Relaxed structures: Fm-3m LuN(100) on Pm-3m SrTiO3(100)

5 cells of LuN(100) on 4 of SrTiO3(100), with [031] along [010]; the film is strained by +4.7% and +4.7% in the plane and −1.5% along its normal. The learned potential PET-MAD placed the film on the substrate, for up to three pairs of terminations. DFT then relaxed up to 6 Å on each side of the interface, with the rest of the substrate held and the rest of the film rigid, and the same atoms of each slab alone.

The interface (50 Lu, 50 N, 60 O, 20 Sr and 20 Ti atoms), relaxed in r2SCAN+rVV10:
200
Lattice="7.804 0 0 0 7.804 0 0 0 53.76" pbc="T T F"
O 1.948 1.948 6.604
O 5.85 1.948 6.604
O 1.948 5.85 6.604
O 5.85 5.85 6.604
Sr 0.004 0.002 6.813
Sr 3.906 0.002 6.813
Sr 0.004 3.904 6.813
Sr 3.906 3.904 6.813
Ti 1.952 1.952 8.505
Ti 5.854 1.952 8.505
O 1.95 3.9 8.549
O 5.852 3.9 8.549
Ti 1.952 5.854 8.505
Ti 5.854 5.854 8.505
O 1.95 7.802 8.549
O 5.852 7.802 8.549
O 3.901 1.949 8.55
O 7.803 1.949 8.55
O 3.901 5.851 8.55
O 7.803 5.851 8.55
O 1.95 1.949 10.516
O 5.852 1.949 10.516
O 1.95 5.851 10.516
O 5.852 5.851 10.516
Sr 0.002 0.001 10.558
Sr 3.904 0.001 10.558
Sr 0.002 3.903 10.558
Sr 3.904 3.903 10.558
O 1.951 0 12.451
O 5.853 0 12.451
O 0 1.951 12.451
Ti 1.951 1.951 12.451
O 3.902 1.951 12.451
Ti 5.853 1.951 12.451
O 1.951 3.902 12.451
O 5.853 3.902 12.451
O 0 5.853 12.451
Ti 1.951 5.853 12.451
O 3.902 5.853 12.451
Ti 5.853 5.853 12.451
Sr 0 0 14.402
Sr 3.902 0 14.402
O 1.951 1.951 14.402
O 5.853 1.951 14.402
Sr 0 3.902 14.402
Sr 3.902 3.902 14.402
O 1.951 5.853 14.402
O 5.853 5.853 14.402
O 1.951 0 16.353
O 5.853 0 16.353
O 0 1.951 16.353
Ti 1.951 1.951 16.353
O 3.902 1.951 16.353
Ti 5.853 1.951 16.353
O 1.951 3.902 16.353
O 5.853 3.902 16.353
O 0 5.853 16.353
Ti 1.951 5.853 16.353
O 3.902 5.853 16.353
Ti 5.853 5.853 16.353
Sr 0 0 18.304
Sr 3.902 0 18.304
O 1.951 1.951 18.304
O 5.853 1.951 18.304
Sr 0 3.902 18.304
Sr 3.902 3.902 18.304
O 1.951 5.853 18.304
O 5.853 5.853 18.304
O 7.775 1.893 20.246
Ti 5.861 1.963 20.25
O 1.906 3.88 20.204
O 5.9 3.924 20.211
O 0.028 5.912 20.245
O 5.808 0.026 20.288
Ti 1.937 1.975 20.267
O 3.88 2.002 20.258
Ti 1.934 5.841 20.261
O 3.931 5.803 20.261
Ti 5.859 5.83 20.259
O 1.997 7.779 20.287
Sr 0.001 0.006 22.102
Sr 3.893 0 22.106
Sr 3.892 3.898 22.099
O 1.836 1.94 22.205
O 5.751 2.139 22.213
O 2.053 5.66 22.206
O 5.978 5.873 22.211
Sr 0.01 3.903 22.407
O 1.828 7.612 23.943
O 5.977 0.19 23.972
O 3.761 1.549 24.121
Ti 5.526 2.133 24.146
Ti 6.045 6.209 24.147
O 4.051 6.257 24.118
Ti 1.76 1.581 24.175
O 7.694 2.022 24.24
O 2.206 3.778 24.23
O 5.6 4.029 24.227
Ti 2.289 5.671 24.177
O 0.107 5.784 24.246
Lu 3.926 0.005 25.972
N 1.743 1.214 26.267
N 5.142 2.151 26.296
N 2.651 5.656 26.275
N 6.051 6.596 26.291
Lu 7.309 1.685 26.396
Lu 2.202 3.417 26.399
Lu 5.596 4.39 26.397
Lu 0.476 6.118 26.4
N 7.799 3.904 26.6
N 3.9 0.001 28.586
Lu 1.617 0.782 28.61
Lu 4.687 2.283 28.606
Lu 3.111 5.525 28.609
Lu 6.177 7.015 28.61
N 7.106 1.511 28.663
N 2.399 3.197 28.657
N 5.394 4.613 28.66
N 0.705 6.306 28.662
Lu 7.802 3.893 28.755
Lu 3.9 0.001 30.947
N 1.558 0.781 30.947
Lu 7.021 1.561 30.947
N 4.68 2.342 30.947
Lu 2.339 3.122 30.947
N 7.802 3.903 30.947
Lu 5.46 4.683 30.947
N 3.119 5.463 30.947
Lu 0.778 6.244 30.947
N 6.241 7.024 30.947
N 3.9 0.001 33.27
Lu 1.558 0.781 33.27
N 7.021 1.561 33.27
Lu 4.68 2.342 33.27
N 2.339 3.122 33.27
Lu 7.802 3.903 33.27
N 5.46 4.683 33.27
Lu 3.119 5.463 33.27
N 0.778 6.244 33.27
Lu 6.241 7.024 33.27
Lu 3.9 0.001 35.592
N 1.558 0.781 35.592
Lu 7.021 1.561 35.592
N 4.68 2.342 35.592
Lu 2.339 3.122 35.592
N 7.802 3.903 35.592
Lu 5.46 4.683 35.592
N 3.119 5.463 35.592
Lu 0.778 6.244 35.592
N 6.241 7.024 35.592
N 3.9 0.001 37.915
Lu 1.558 0.781 37.915
N 7.021 1.561 37.915
Lu 4.68 2.342 37.915
N 2.339 3.122 37.915
Lu 7.802 3.903 37.915
N 5.46 4.683 37.915
Lu 3.119 5.463 37.915
N 0.778 6.244 37.915
Lu 6.241 7.024 37.915
Lu 3.9 0.001 40.238
N 1.558 0.781 40.238
Lu 7.021 1.561 40.238
N 4.68 2.342 40.238
Lu 2.339 3.122 40.238
N 7.802 3.903 40.238
Lu 5.46 4.683 40.238
N 3.119 5.463 40.238
Lu 0.778 6.244 40.238
N 6.241 7.024 40.238
N 3.9 0.001 42.561
Lu 1.558 0.781 42.561
N 7.021 1.561 42.561
Lu 4.68 2.342 42.561
N 2.339 3.122 42.561
Lu 7.802 3.903 42.561
N 5.46 4.683 42.561
Lu 3.119 5.463 42.561
N 0.778 6.244 42.561
Lu 6.241 7.024 42.561
N 1.558 0.785 44.896
Lu 7.022 1.558 44.874
N 4.679 2.346 44.896
Lu 2.34 3.119 44.874
N 7.801 3.907 44.896
Lu 5.461 4.68 44.874
N 3.119 5.468 44.896
Lu 0.779 6.24 44.874
N 6.24 7.028 44.896
Lu 3.901 7.801 44.874
N 3.899 0.002 47.14
Lu 1.559 0.78 47.129
N 7.02 1.563 47.14
Lu 4.681 2.341 47.129
N 2.338 3.124 47.14
Lu 7.802 3.901 47.129
N 5.46 4.684 47.14
Lu 3.12 5.462 47.129
N 0.777 6.245 47.14
Lu 6.241 7.023 47.129

The strained slab of Fm-3m LuN(100) alone (50 Lu and 50 N atoms), relaxed in r2SCAN+rVV10:
100
Lattice="7.804 0 0 0 7.804 0 0 0 34.56" pbc="T T F"
Lu 3.902 0.003 6.918
N 1.561 0.792 6.931
Lu 7.023 1.563 6.918
N 4.684 2.352 6.93
Lu 2.339 3.124 6.918
N 0.002 3.913 6.93
Lu 5.461 4.684 6.918
N 3.123 5.474 6.93
Lu 0.779 6.246 6.918
N 6.245 7.035 6.931
N 3.902 0.009 9.149
N 7.024 1.569 9.149
N 2.341 3.13 9.149
N 5.463 4.691 9.149
N 0.781 6.252 9.149
Lu 1.56 0.782 9.158
Lu 4.681 2.343 9.158
Lu 7.803 3.904 9.158
Lu 3.12 5.464 9.158
Lu 6.242 7.025 9.158
Lu 3.902 0.005 11.471
N 1.56 0.785 11.471
Lu 7.023 1.566 11.471
N 4.682 2.346 11.471
Lu 2.341 3.127 11.471
N 0 3.907 11.471
Lu 5.462 4.687 11.471
N 3.121 5.468 11.471
Lu 0.78 6.248 11.471
N 6.243 7.029 11.471
N 3.902 0.005 13.794
Lu 1.56 0.785 13.794
N 7.023 1.566 13.794
Lu 4.682 2.346 13.794
N 2.341 3.127 13.794
Lu 0 3.907 13.794
N 5.462 4.687 13.794
Lu 3.121 5.468 13.794
N 0.78 6.248 13.794
Lu 6.243 7.029 13.794
Lu 3.902 0.005 16.117
N 1.56 0.785 16.117
Lu 7.023 1.566 16.117
N 4.682 2.346 16.117
Lu 2.341 3.127 16.117
N 0 3.907 16.117
Lu 5.462 4.687 16.117
N 3.121 5.468 16.117
Lu 0.78 6.248 16.117
N 6.243 7.029 16.117
N 3.902 0.005 18.44
Lu 1.56 0.785 18.44
N 7.023 1.566 18.44
Lu 4.682 2.346 18.44
N 2.341 3.127 18.44
Lu 0 3.907 18.44
N 5.462 4.687 18.44
Lu 3.121 5.468 18.44
N 0.78 6.248 18.44
Lu 6.243 7.029 18.44
Lu 3.902 0.005 20.763
N 1.56 0.785 20.763
Lu 7.023 1.566 20.763
N 4.682 2.346 20.763
Lu 2.341 3.127 20.763
N 0 3.907 20.763
Lu 5.462 4.687 20.763
N 3.121 5.468 20.763
Lu 0.78 6.248 20.763
N 6.243 7.029 20.763
N 3.902 0.005 23.086
Lu 1.56 0.785 23.086
N 7.023 1.566 23.086
Lu 4.682 2.346 23.086
N 2.341 3.127 23.086
Lu 0 3.907 23.086
N 5.462 4.687 23.086
Lu 3.121 5.468 23.086
N 0.78 6.248 23.086
Lu 6.243 7.029 23.086
Lu 3.902 0.002 25.399
N 1.56 0.79 25.421
Lu 7.024 1.562 25.399
N 4.681 2.35 25.421
Lu 2.342 3.123 25.399
N 7.803 3.911 25.421
Lu 5.463 4.684 25.399
N 3.121 5.472 25.421
Lu 0.781 6.245 25.399
N 6.242 7.033 25.421
N 3.901 0.007 27.664
Lu 1.561 0.784 27.654
N 7.022 1.567 27.664
Lu 4.683 2.345 27.654
N 2.34 3.128 27.664
Lu 0 3.906 27.654
N 5.462 4.689 27.664
Lu 3.122 5.466 27.654
N 0.779 6.25 27.664
Lu 6.243 7.027 27.654

The interface (50 Lu, 50 N, 60 O, 20 Sr and 20 Ti atoms), relaxed in r2SCAN+rVV10:
200
Lattice="7.804 0 0 0 7.804 0 0 0 53.76" pbc="T T F"
O 1.989 0.034 6.506
O 5.891 0.034 6.506
O 0.046 1.979 6.512
O 3.948 1.979 6.512
O 1.989 3.936 6.506
O 5.891 3.936 6.506
O 0.046 5.881 6.512
O 3.948 5.881 6.512
Ti 1.89 1.905 6.6
Ti 5.792 1.905 6.6
Ti 1.89 5.807 6.6
Ti 5.792 5.807 6.6
Sr 3.867 3.886 8.34
Sr 7.769 3.886 8.34
Sr 3.867 7.788 8.34
Sr 7.769 7.788 8.34
O 1.97 1.957 8.44
O 5.872 1.957 8.44
O 1.97 5.859 8.44
O 5.872 5.859 8.44
O 1.979 0.001 10.391
O 5.881 0.001 10.391
Ti 1.908 1.948 10.408
Ti 5.81 1.948 10.408
O 0.022 1.952 10.391
O 3.924 1.952 10.391
O 1.979 3.902 10.391
O 5.881 3.902 10.391
Ti 1.908 5.85 10.408
Ti 5.81 5.85 10.408
O 0.022 5.854 10.391
O 3.924 5.854 10.391
Sr 0 0 12.33
Sr 3.902 0 12.33
O 1.951 1.951 12.33
O 5.853 1.951 12.33
Sr 0 3.902 12.33
Sr 3.902 3.902 12.33
O 1.951 5.853 12.33
O 5.853 5.853 12.33
O 1.951 0 14.281
O 5.853 0 14.281
O 0 1.951 14.281
Ti 1.951 1.951 14.281
O 3.902 1.951 14.281
Ti 5.853 1.951 14.281
O 1.951 3.902 14.281
O 5.853 3.902 14.281
O 0 5.853 14.281
Ti 1.951 5.853 14.281
O 3.902 5.853 14.281
Ti 5.853 5.853 14.281
Sr 0 0 16.232
Sr 3.902 0 16.232
O 1.951 1.951 16.232
O 5.853 1.951 16.232
Sr 0 3.902 16.232
Sr 3.902 3.902 16.232
O 1.951 5.853 16.232
O 5.853 5.853 16.232
O 1.951 0 18.183
O 5.853 0 18.183
O 0 1.951 18.183
Ti 1.951 1.951 18.183
O 3.902 1.951 18.183
Ti 5.853 1.951 18.183
O 1.951 3.902 18.183
O 5.853 3.902 18.183
O 0 5.853 18.183
Ti 1.951 5.853 18.183
O 3.902 5.853 18.183
Ti 5.853 5.853 18.183
O 1.878 1.951 20.127
O 5.852 2.027 20.127
Sr 3.904 3.904 20.081
Sr 7.802 3.906 20.088
O 1.955 5.781 20.126
O 5.928 5.858 20.126
Sr 3.902 7.797 20.085
Sr 7.802 7.799 20.081
O 5.87 0.053 21.977
O 3.852 1.971 21.977
O 3.954 5.832 21.977
O 1.932 7.755 21.976
Ti 1.946 1.916 22.106
Ti 5.822 1.949 22.11
Ti 1.979 5.845 22.118
Ti 5.852 5.879 22.122
O 7.76 1.965 22.157
O 1.929 3.857 22.161
O 5.87 3.948 22.156
O 0.048 5.832 22.16
Sr 3.911 0.007 23.795
Sr 3.872 3.883 23.813
Sr 7.78 3.875 23.799
Sr 0.023 7.79 23.812
O 1.924 1.648 24.034
O 5.55 2.001 24.033
O 2.272 5.833 24.03
O 5.896 6.174 24.03
N 3.929 0.023 26.385
Lu 1.704 1.201 26.361
Lu 5.102 2.254 26.366
Lu 2.76 5.615 26.367
Lu 6.145 6.662 26.371
N 7.258 1.719 26.488
N 2.262 3.357 26.484
N 5.613 4.507 26.495
N 0.604 6.171 26.49
Lu 0.032 3.94 26.756
Lu 3.929 0.031 28.685
N 1.616 0.852 28.707
Lu 7.094 1.514 28.75
N 4.746 2.347 28.707
Lu 2.45 3.19 28.75
N 3.114 5.524 28.706
N 6.244 7.023 28.706
N 0.031 3.939 28.836
Lu 5.412 4.67 28.753
Lu 0.768 6.354 28.752
N 3.931 0.033 31.049
Lu 1.59 0.813 31.049
N 7.053 1.594 31.049
Lu 4.712 2.374 31.049
N 2.37 3.154 31.049
Lu 0.029 3.935 31.049
N 5.492 4.715 31.049
Lu 3.151 5.496 31.049
N 0.81 6.276 31.049
Lu 6.272 7.056 31.049
Lu 3.931 0.033 33.372
N 1.59 0.813 33.372
Lu 7.053 1.594 33.372
N 4.712 2.374 33.372
Lu 2.37 3.154 33.372
N 0.029 3.935 33.372
Lu 5.492 4.715 33.372
N 3.151 5.496 33.372
Lu 0.81 6.276 33.372
N 6.272 7.056 33.372
N 3.931 0.033 35.695
Lu 1.59 0.813 35.695
N 7.053 1.594 35.695
Lu 4.712 2.374 35.695
N 2.37 3.154 35.695
Lu 0.029 3.935 35.695
N 5.492 4.715 35.695
Lu 3.151 5.496 35.695
N 0.81 6.276 35.695
Lu 6.272 7.056 35.695
Lu 3.931 0.033 38.018
N 1.59 0.813 38.018
Lu 7.053 1.594 38.018
N 4.712 2.374 38.018
Lu 2.37 3.154 38.018
N 0.029 3.935 38.018
Lu 5.492 4.715 38.018
N 3.151 5.496 38.018
Lu 0.81 6.276 38.018
N 6.272 7.056 38.018
N 3.931 0.033 40.341
Lu 1.59 0.813 40.341
N 7.053 1.594 40.341
Lu 4.712 2.374 40.341
N 2.37 3.154 40.341
Lu 0.029 3.935 40.341
N 5.492 4.715 40.341
Lu 3.151 5.496 40.341
N 0.81 6.276 40.341
Lu 6.272 7.056 40.341
Lu 3.931 0.033 42.664
N 1.59 0.813 42.664
Lu 7.053 1.594 42.664
N 4.712 2.374 42.664
Lu 2.37 3.154 42.664
N 0.029 3.935 42.664
Lu 5.492 4.715 42.664
N 3.151 5.496 42.664
Lu 0.81 6.276 42.664
N 6.272 7.056 42.664
N 3.931 0.037 44.998
Lu 1.591 0.81 44.977
N 7.052 1.598 44.998
Lu 4.713 2.371 44.977
N 2.37 3.159 44.998
Lu 0.03 3.932 44.977
N 5.491 4.719 44.998
Lu 3.152 5.492 44.977
N 0.809 6.28 44.998
Lu 6.273 7.053 44.977
Lu 3.932 0.032 47.231
N 1.589 0.815 47.242
Lu 7.053 1.592 47.231
N 4.711 2.376 47.242
Lu 2.371 3.153 47.231
N 0.028 3.936 47.242
Lu 5.493 4.714 47.231
N 3.15 5.497 47.242
Lu 0.81 6.275 47.231
N 6.271 7.058 47.242
